Relaxed structures from a DFT study of these cases:
- HfCl4 adsorbed on a full inhibitor layer of aniline (bound by aniline → C6H6N* + ½ H2; 4.3 per nm²) on bare NiAl(110)
- the reaction HfCl4 → HfCl3* + Cl* at a full inhibitor layer of aniline (bound by aniline → C6H6N* + ½ H2; 4.3 per nm²) on bare NiAl(110)
- the reaction [C6H6N]* + HfCl4 → Cl* + [C6H6N]HfCl3 at a full inhibitor layer of aniline (bound by aniline → C6H6N* + ½ H2; 4.3 per nm²) on bare NiAl(110)
- HfCl4 adsorbed on a full inhibitor layer of aniline (bound by aniline → C6H6N* + ½ H2; 4.3 per nm²), less one molecule per cell, on bare NiAl(110)
- the reaction [C6H6N]* + HfCl4 → Cl* + [C6H6N]HfCl3 at a full inhibitor layer of aniline (bound by aniline → C6H6N* + ½ H2; 4.3 per nm²), less one molecule per cell, on bare NiAl(110)
- the reaction HfCl4 → HfCl3* + Cl* at a full inhibitor layer of aniline (bound by aniline → C6H6N* + ½ H2; 4.3 per nm²), less one molecule per cell, on bare NiAl(110)

They can include metastable forms and reference structures, such as a clean host or a free molecule. Learned potentials proposed many of the starting structures, and made any amorphous part.

A slab (Al32C18Cl4H18HfN3Ni32), relaxed in r2SCAN+rVV10 with the first 32 atoms held:
108
Lattice="11.4299 0 0 -5.7149 8.0822 0 0 0 27.5" pbc="T T F"
Al 1.429 0 6
Al 4.286 0 6
Al 7.144 0 6
Al 10.001 0 6
Ni 0 2.021 6
Ni 2.857 2.021 6
Ni 5.715 2.021 6
Ni 8.572 2.021 6
Al -1.429 4.041 6
Al 1.429 4.041 6
Al 4.286 4.041 6
Al 7.144 4.041 6
Ni -2.857 6.062 6
Ni 0 6.062 6
Ni 2.857 6.062 6
Ni 5.715 6.062 6
Ni 0 0 8.021
Ni 2.857 0 8.021
Ni 5.715 0 8.021
Ni 8.572 0 8.021
Al -1.429 2.021 8.021
Al 1.429 2.021 8.021
Al 4.286 2.021 8.021
Al 7.144 2.021 8.021
Ni -2.857 4.041 8.021
Ni 0 4.041 8.021
Ni 2.858 4.041 8.021
Ni 5.715 4.041 8.021
Al -4.286 6.062 8.021
Al -1.429 6.062 8.021
Al 1.429 6.062 8.021
Al 4.286 6.062 8.021
Al 7.145 0.018 10.002
Ni 2.866 2.014 9.974
Ni 5.688 2.021 9.976
Al 1.423 4.032 10.016
Al 4.301 4.048 9.969
Ni -2.902 6.044 10.04
Ni 2.823 6.058 10.005
Al -4.313 8.081 10.049
Al -1.424 8.07 9.961
Ni -0.034 2.026 10.132
Ni 8.61 2.019 10.089
Al -1.419 4.038 10.096
Al 7.166 4.02 10.067
Ni 0.034 6.06 10.052
Ni 5.739 6.057 10.083
Al 4.31 8.07 10.055
Ni 2.948 0.032 11.837
Ni 2.95 4.012 11.841
Ni 5.684 -0.001 11.876
Ni 8.535 0.027 11.905
Ni 5.658 4.048 11.909
Al 7.047 2.007 12.045
Ni 0.144 4.105 11.998
Al -1.475 6.089 12
Al 4.21 6.06 12.041
Al 1.49 2.018 12.06
Al 4.287 2.019 12.145
Ni 8.565 4.024 12.086
Ni 5.716 8.078 12.073
Al 7.165 6.006 12.246
Al 10.018 1.971 12.28
Al 1.451 6.16 12.263
N -4.926 7.042 13.729
N -1.999 3.06 13.76
N 0.918 5.076 13.777
H -1.312 3.754 14.042
H 1.649 4.4 13.99
H -4.31 7.787 14.046
H 8.147 0.746 14.319
H -0.757 7.178 14.263
H 6.128 4.539 14.535
C 5.686 6.621 14.804
C 8.629 2.769 14.893
C 7.989 1.537 15.048
C 0.325 5.457 15.005
C 5.543 5.263 15.093
C -0.538 6.552 15.125
H 10.629 0.508 15.247
Cl 2.013 1.398 15.474
C 4.952 7.551 15.574
H -2.447 4.688 15.798
C 8.485 3.729 15.901
H 1.341 3.918 16.102
C 4.674 4.831 16.089
C 7.194 1.288 16.163
C 0.648 4.75 16.171
H 6.713 0.322 16.26
H 4.587 3.769 16.287
C -1.068 6.904 16.361
H -1.711 7.775 16.419
C 4.067 7.101 16.559
C 3.932 5.745 16.826
C 7.717 3.461 17.022
H 3.458 7.82 17.09
C 7.052 2.246 17.156
C 0.128 5.116 17.403
Hf 0.981 0.74 17.494
C -0.745 6.194 17.51
H 3.245 5.407 17.591
H 7.638 4.211 17.798
H 6.446 2.044 18.031
Cl -0.935 1.849 18.142
H 0.407 4.552 18.285
Cl -4.402 6.701 18.346
H -1.158 6.481 18.469
Cl 2.501 1.89 18.822

A slab (Al32C18H18N3Ni32), relaxed in r2SCAN+rVV10 with the first 32 atoms held:
103
Lattice="11.4299 0 0 -5.7149 8.0822 0 0 0 25" pbc="T T F"
Al 1.429 0 6
Al 4.286 0 6
Al 7.144 0 6
Al 10.001 0 6
Ni 0 2.021 6
Ni 2.857 2.021 6
Ni 5.715 2.021 6
Ni 8.572 2.021 6
Al -1.429 4.041 6
Al 1.429 4.041 6
Al 4.286 4.041 6
Al 7.144 4.041 6
Ni -2.857 6.062 6
Ni 0 6.062 6
Ni 2.857 6.062 6
Ni 5.715 6.062 6
Ni 0 0 8.021
Ni 2.857 0 8.021
Ni 5.715 0 8.021
Ni 8.572 0 8.021
Al -1.429 2.021 8.021
Al 1.429 2.021 8.021
Al 4.286 2.021 8.021
Al 7.144 2.021 8.021
Ni -2.857 4.041 8.021
Ni 0 4.041 8.021
Ni 2.858 4.041 8.021
Ni 5.715 4.041 8.021
Al -4.286 6.062 8.021
Al -1.429 6.062 8.021
Al 1.429 6.062 8.021
Al 4.286 6.062 8.021
Al 1.408 0.003 10.049
Al 7.141 0.023 10.005
Ni 2.87 2.015 9.975
Ni 5.685 2.019 9.981
Al 1.426 4.035 10.007
Al 4.303 4.052 9.966
Ni 2.82 6.066 10.012
Al -1.427 8.071 9.968
Ni -0.031 2.033 10.143
Ni 8.606 2.025 10.09
Al -1.417 4.043 10.091
Al 7.162 4.024 10.06
Ni -2.9 6.043 10.056
Ni 0.034 6.064 10.06
Ni 5.738 6.065 10.089
Al 4.312 8.08 10.061
Ni 2.955 4.022 11.829
Ni 2.948 0.04 11.854
Ni 5.682 0.007 11.889
Ni 8.53 0.038 11.908
Ni 5.66 4.061 11.903
Ni 0.153 4.095 11.986
Al -1.47 6.107 12.023
Al 4.205 6.08 12.046
Ni 0.028 0.013 12.08
Al 1.5 2.022 12.065
Al 7.045 2.015 12.055
Ni -2.862 4.054 12.066
Al 4.286 2.028 12.153
Al 10.005 1.974 12.286
Al 7.153 6.02 12.263
Al 1.446 6.173 12.264
N -2.053 3.096 13.723
N 0.956 5.027 13.736
N -4.915 7.072 13.753
H 1.7 4.357 13.923
H -1.361 3.771 14.038
H -4.24 7.753 14.088
H 5.439 4.679 14.329
H 8.283 0.759 14.525
H -0.348 7.272 14.484
C 8.476 2.884 14.803
C 5.581 6.779 14.78
C 5.044 5.497 14.924
C 0.28 5.266 14.954
C 7.957 1.622 15.096
C -0.373 6.475 15.22
H -2.923 4.953 15.368
H -0.164 0.707 15.539
C 8.107 3.971 15.601
H 0.779 3.331 15.745
C 5.153 7.785 15.655
C 0.281 4.276 15.948
C 4.05 5.248 15.867
H 3.644 4.245 15.95
C 7.069 1.462 16.156
H 6.692 0.471 16.378
C -1.006 6.676 16.443
C 4.193 7.52 16.618
H -1.499 7.625 16.627
C 7.237 3.802 16.665
C 3.612 6.256 16.713
C 6.702 2.546 16.941
C -0.34 4.491 17.168
H 9.579 0.236 17.273
H 6.959 4.659 17.267
C -0.991 5.694 17.424
H 2.834 6.062 17.442
H 6.014 2.417 17.768
H -0.327 3.709 17.919
H -1.489 5.854 18.373

A slab (Al32C18Cl4H18HfN3Ni32), relaxed in r2SCAN+rVV10 with the first 32 atoms held:
108
Lattice="11.4299 0 0 -5.7149 8.0822 0 0 0 27.5" pbc="T T F"
Al 1.429 0 6
Al 4.286 0 6
Al 7.144 0 6
Al 10.001 0 6
Ni 0 2.021 6
Ni 2.857 2.021 6
Ni 5.715 2.021 6
Ni 8.572 2.021 6
Al -1.429 4.041 6
Al 1.429 4.041 6
Al 4.286 4.041 6
Al 7.144 4.041 6
Ni -2.857 6.062 6
Ni 0 6.062 6
Ni 2.857 6.062 6
Ni 5.715 6.062 6
Ni 0 0 8.021
Ni 2.857 0 8.021
Ni 5.715 0 8.021
Ni 8.572 0 8.021
Al -1.429 2.021 8.021
Al 1.429 2.021 8.021
Al 4.286 2.021 8.021
Al 7.144 2.021 8.021
Ni -2.857 4.041 8.021
Ni 0 4.041 8.021
Ni 2.858 4.041 8.021
Ni 5.715 4.041 8.021
Al -4.286 6.062 8.021
Al -1.429 6.062 8.021
Al 1.429 6.062 8.021
Al 4.286 6.062 8.021
Al 7.139 0.014 10.021
Ni -0.019 2.021 10.048
Ni 8.616 2.034 10.044
Al -1.437 4.046 10.014
Al 1.482 4.017 9.966
Al 4.304 4.049 10.043
Ni 2.84 6.046 10.006
Ni 0.093 6.072 10.023
Al -4.297 8.079 10.022
Al 4.261 8.073 9.99
Ni 2.868 1.98 10.058
Ni 5.661 2.018 10.088
Al 7.12 4.025 10.077
Ni -2.925 6.033 10.09
Ni 5.719 6.061 10.099
Al -1.438 8.057 10.057
Ni 0.132 4.081 11.79
Ni 8.547 0.021 11.918
Ni 11.329 0.046 11.889
Al -1.345 6.029 11.913
Ni 2.736 0.007 11.991
Al 7.151 2.009 11.985
Ni -2.83 4.063 11.996
Ni 2.878 4.057 11.984
Al 4.204 6.137 12.04
Ni 0.075 8.012 11.992
Al 4.21 2.022 12.142
Al 1.427 2.07 12.102
Ni 5.657 4.055 12.095
Al 7.106 6.052 12.216
Al 9.995 2.015 12.252
Al 1.45 6.058 12.575
N -1.963 3.151 13.709
N -3.476 6.991 13.683
H -1.29 3.895 13.877
H -2.648 6.449 13.924
Cl 5.024 0.902 13.964
H 0.905 4.316 14.107
H -0.062 0.27 14.212
Cl 5.869 4.182 14.413
N 1.295 5.214 14.418
Hf 3.423 4.486 14.537
H 8.824 0.745 14.779
C -3.906 7.554 14.916
C 8.833 2.892 14.957
C 0.607 0.155 15.067
C 8.571 1.599 15.403
H 0.957 7.657 15.427
H -2.695 4.969 15.454
C 0.666 5.555 15.653
C 8.546 3.964 15.802
Cl 2.973 2.67 15.896
Cl 3.791 6.321 15.949
H -2.122 6.908 15.932
C -3.089 7.386 16.039
C 0.58 6.876 16.072
H 0.253 3.506 16.171
C 0.231 0.643 16.311
H -0.713 1.163 16.41
C 0.186 4.542 16.488
C 8.076 1.402 16.688
H 7.963 0.392 17.053
C 8.009 3.769 17.06
C 0.043 7.183 17.315
C -3.484 7.845 17.284
C 1.027 0.44 17.429
C 7.778 2.475 17.516
H 5.687 0.14 17.616
H 7.782 4.629 17.679
C -0.337 4.852 17.734
H -2.83 7.693 18.134
C -0.405 6.173 18.158
H 0.716 0.816 18.396
H -0.698 4.052 18.369
H 7.383 2.302 18.511
H -0.806 6.415 19.135

A slab (Al32C18Cl4H18HfN3Ni32), relaxed in r2SCAN+rVV10 with the first 32 atoms held:
108
Lattice="11.4299 0 0 -5.7149 8.0822 0 0 0 27.5" pbc="T T F"
Al 1.429 0 6
Al 4.286 0 6
Al 7.144 0 6
Al 10.001 0 6
Ni 0 2.021 6
Ni 2.857 2.021 6
Ni 5.715 2.021 6
Ni 8.572 2.021 6
Al -1.429 4.041 6
Al 1.429 4.041 6
Al 4.286 4.041 6
Al 7.144 4.041 6
Ni -2.857 6.062 6
Ni 0 6.062 6
Ni 2.857 6.062 6
Ni 5.715 6.062 6
Ni 0 0 8.021
Ni 2.857 0 8.021
Ni 5.715 0 8.021
Ni 8.572 0 8.021
Al -1.429 2.021 8.021
Al 1.429 2.021 8.021
Al 4.286 2.021 8.021
Al 7.144 2.021 8.021
Ni -2.857 4.041 8.021
Ni 0 4.041 8.021
Ni 2.858 4.041 8.021
Ni 5.715 4.041 8.021
Al -4.286 6.062 8.021
Al -1.429 6.062 8.021
Al 1.429 6.062 8.021
Al 4.286 6.062 8.021
Al 7.141 0.014 10.017
Ni -0.018 2.022 10.043
Ni 8.617 2.033 10.043
Al -1.437 4.046 10.014
Al 1.484 4.016 9.962
Al 4.304 4.046 10.04
Ni 2.841 6.045 10.005
Ni 0.093 6.072 10.016
Al -4.298 8.078 10.02
Al 4.261 8.072 9.987
Ni 2.868 1.979 10.058
Ni 5.66 2.015 10.087
Al 7.117 4.022 10.074
Ni -2.929 6.03 10.087
Ni 5.718 6.059 10.094
Al -1.439 8.054 10.056
Ni 0.139 4.084 11.786
Ni 8.548 0.017 11.913
Ni 11.329 0.042 11.881
Al -1.346 6.027 11.906
Al 7.152 2.005 11.982
Ni -2.838 4.058 11.986
Ni 2.88 4.051 11.978
Al 4.209 6.133 12.037
Ni 0.08 8.008 11.987
Ni -2.978 8.08 11.984
Al 4.211 2.016 12.134
Al 1.425 2.063 12.099
Ni 5.656 4.047 12.091
Al 9.998 2.012 12.237
Al 7.102 6.052 12.213
Al 1.454 6.053 12.572
N -1.96 3.149 13.691
N -3.473 6.978 13.68
H -1.295 3.902 13.847
H -2.647 6.43 13.919
Cl 5.008 0.889 13.953
H 0.901 4.323 14.118
H -0.054 0.257 14.224
Cl 5.868 4.148 14.411
N 1.299 5.22 14.416
Hf 3.424 4.474 14.527
H 8.849 0.745 14.772
C 8.852 2.89 14.947
C -3.893 7.544 14.916
C 0.62 0.144 15.075
C 8.6 1.597 15.397
H -2.684 4.968 15.434
H 0.986 7.673 15.403
C 0.679 5.576 15.652
C 8.568 3.964 15.79
Cl 2.958 2.663 15.882
Cl 3.81 6.307 15.937
H -2.101 6.903 15.921
C -3.068 7.379 16.034
C 0.604 6.903 16.057
H 0.259 3.535 16.193
C 0.25 0.632 16.321
H -0.695 1.148 16.427
C 0.199 4.574 16.498
C 8.126 1.402 16.691
H 8.022 0.392 17.06
C 8.052 3.77 17.057
C 0.071 7.226 17.297
C -3.457 7.839 17.282
C 1.053 0.429 17.434
C 7.837 2.477 17.52
H 5.719 0.186 17.586
H 7.831 4.632 17.676
C -0.317 4.901 17.744
H -2.796 7.69 18.126
C -0.379 6.227 18.153
H 0.749 0.805 18.403
H -0.677 4.11 18.391
H 7.462 2.306 18.522
H -0.778 6.48 19.127

A slab (Al32C18Cl4H18HfN3Ni32), relaxed in r2SCAN+rVV10 with the first 32 atoms held:
108
Lattice="11.4299 0 0 -5.7149 8.0822 0 0 0 27.5" pbc="T T F"
Al 1.429 0 6
Al 4.286 0 6
Al 7.144 0 6
Al 10.001 0 6
Ni 0 2.021 6
Ni 2.857 2.021 6
Ni 5.715 2.021 6
Ni 8.572 2.021 6
Al -1.429 4.041 6
Al 1.429 4.041 6
Al 4.286 4.041 6
Al 7.144 4.041 6
Ni -2.857 6.062 6
Ni 0 6.062 6
Ni 2.857 6.062 6
Ni 5.715 6.062 6
Ni 0 0 8.021
Ni 2.857 0 8.021
Ni 5.715 0 8.021
Ni 8.572 0 8.021
Al -1.429 2.021 8.021
Al 1.429 2.021 8.021
Al 4.286 2.021 8.021
Al 7.144 2.021 8.021
Ni -2.857 4.041 8.021
Ni 0 4.041 8.021
Ni 2.858 4.041 8.021
Ni 5.715 4.041 8.021
Al -4.286 6.062 8.021
Al -1.429 6.062 8.021
Al 1.429 6.062 8.021
Al 4.286 6.062 8.021
Al 7.15 0.01 10.012
Al 10.011 0.007 10.015
Ni 5.691 2.016 9.963
Al 4.305 4.038 9.975
Al 1.444 4.053 10.029
Ni -2.888 6.016 10.01
Ni 2.856 6.063 10.037
Ni 5.703 6.062 9.991
Al -4.298 8.079 10.017
Al -1.447 8.072 9.997
Ni 2.832 2.017 10.056
Ni 8.602 2.02 10.076
Ni 0.02 2.061 10.144
Al -1.418 4.04 10.095
Al 7.146 4.024 10.054
Ni 0.034 6.071 10.076
Ni 8.576 0.023 11.909
Ni 11.417 0.002 11.914
Ni 2.983 4.026 11.854
Ni 5.66 4.035 11.918
Ni -2.869 8.075 11.886
Ni -0.017 8.054 11.879
Al 7.048 1.986 12.048
Ni 0.145 4.112 11.984
Al -1.504 6.092 12.044
Al 4.311 1.99 12.103
Ni 8.521 4.072 12.052
Al 4.307 6.082 12.124
Al 7.104 6.072 12.113
Al -1.402 2.01 12.214
Al 1.46 1.989 12.322
Al 1.497 6.134 12.274
N 9.23 3.007 13.64
N 0.83 5.089 13.752
H -1.608 3.674 14.136
H 1.457 4.378 14.124
H -0.324 7.492 14.17
H 9.406 0.533 14.609
Cl 1.766 1.97 14.573
C 8.344 2.403 14.598
H 7.116 4.146 14.828
H 3.964 4.604 14.835
C -0.116 5.427 14.753
C -0.719 6.69 14.788
C 8.554 1.081 15
H 5.69 6.366 14.982
C 7.275 3.12 15.141
H -0.017 3.515 15.741
C -0.502 4.485 15.724
C 4.029 5.217 15.731
C -1.751 6.967 15.682
H -2.202 7.953 15.666
C 5.007 6.199 15.812
C 7.688 0.474 15.901
H 0.808 0.12 16.148
C 6.424 2.516 16.061
H 2.138 7.524 16.185
C 6.623 1.191 16.434
H 5.6 3.084 16.477
C -1.512 4.778 16.63
C -2.167 6.008 16.593
H 2.4 4.226 16.724
C 3.157 4.997 16.792
C 5.128 6.987 16.961
H 5.947 0.718 17.137
N -5.313 7.972 17.057
H -2.978 6.212 17.283
H -1.8 4.029 17.357
C 3.277 5.772 17.941
C 4.245 6.762 18.025
Cl 3.233 1.692 18.051
Hf 1.195 0.783 18.661
H 2.602 5.615 18.774
H 4.299 7.384 18.915
Cl -0.297 2.414 19.384
Cl -4.269 7.23 20.28

A slab (Al32C12ClH12N2Ni32), relaxed in r2SCAN+rVV10 with the first 32 atoms held:
91
Lattice="11.4299 0 0 -5.7149 8.0822 0 0 0 27.5" pbc="T T F"
Al 1.429 0 6
Al 4.286 0 6
Al 7.144 0 6
Al 10.001 0 6
Ni 0 2.021 6
Ni 2.857 2.021 6
Ni 5.715 2.021 6
Ni 8.572 2.021 6
Al -1.429 4.041 6
Al 1.429 4.041 6
Al 4.286 4.041 6
Al 7.144 4.041 6
Ni -2.857 6.062 6
Ni 0 6.062 6
Ni 2.857 6.062 6
Ni 5.715 6.062 6
Ni 0 0 8.021
Ni 2.857 0 8.021
Ni 5.715 0 8.021
Ni 8.572 0 8.021
Al -1.429 2.021 8.021
Al 1.429 2.021 8.021
Al 4.286 2.021 8.021
Al 7.144 2.021 8.021
Ni -2.857 4.041 8.021
Ni 0 4.041 8.021
Ni 2.858 4.041 8.021
Ni 5.715 4.041 8.021
Al -4.286 6.062 8.021
Al -1.429 6.062 8.021
Al 1.429 6.062 8.021
Al 4.286 6.062 8.021
Al 7.151 0.009 10.01
Al 10.012 0.006 10.014
Ni 5.693 2.014 9.96
Al 4.307 4.038 9.977
Al 1.445 4.053 10.031
Ni -2.893 6.015 10.007
Ni 2.861 6.066 10.039
Ni 5.701 6.061 9.997
Al -4.3 8.08 10.021
Al -1.448 8.072 9.994
Ni 2.832 2.018 10.066
Ni 8.605 2.019 10.074
Ni 0.013 2.062 10.145
Al -1.421 4.04 10.091
Al 7.146 4.023 10.055
Ni 0.035 6.071 10.069
Ni 8.58 0.02 11.906
Ni 11.411 0.003 11.918
Ni 2.991 4.026 11.854
Ni 5.663 4.032 11.92
Ni -2.864 8.073 11.885
Ni -0.021 8.052 11.875
Al 7.052 1.981 12.036
Ni 0.132 4.111 11.977
Al -1.503 6.091 12.031
Al 4.32 1.988 12.105
Ni 8.524 4.071 12.053
Al 4.31 6.08 12.149
Al 7.105 6.075 12.118
Al -1.413 2.006 12.23
Al 1.455 1.987 12.307
Al 1.497 6.133 12.261
N 9.234 3.021 13.657
N 0.834 5.085 13.736
H -1.591 3.694 14.127
H 1.455 4.359 14.092
H -0.275 7.504 14.184
Cl 1.86 2.008 14.519
C 8.335 2.476 14.637
H 9.334 0.577 14.725
H 7.16 4.26 14.778
C -0.075 5.439 14.766
C -0.645 6.715 14.834
C 8.505 1.169 15.1
C 7.287 3.247 15.143
H 0.023 3.518 15.733
C -0.442 4.498 15.743
C -1.626 7.013 15.776
H -2.069 8.003 15.777
C 7.621 0.635 16.031
C 6.413 2.713 16.081
H 2.035 7.695 16.367
C 6.573 1.404 16.522
H 5.597 3.32 16.455
C -1.401 4.81 16.696
C -2.021 6.059 16.702
H 5.88 0.981 17.239
H -1.679 4.062 17.429
H -2.788 6.287 17.431
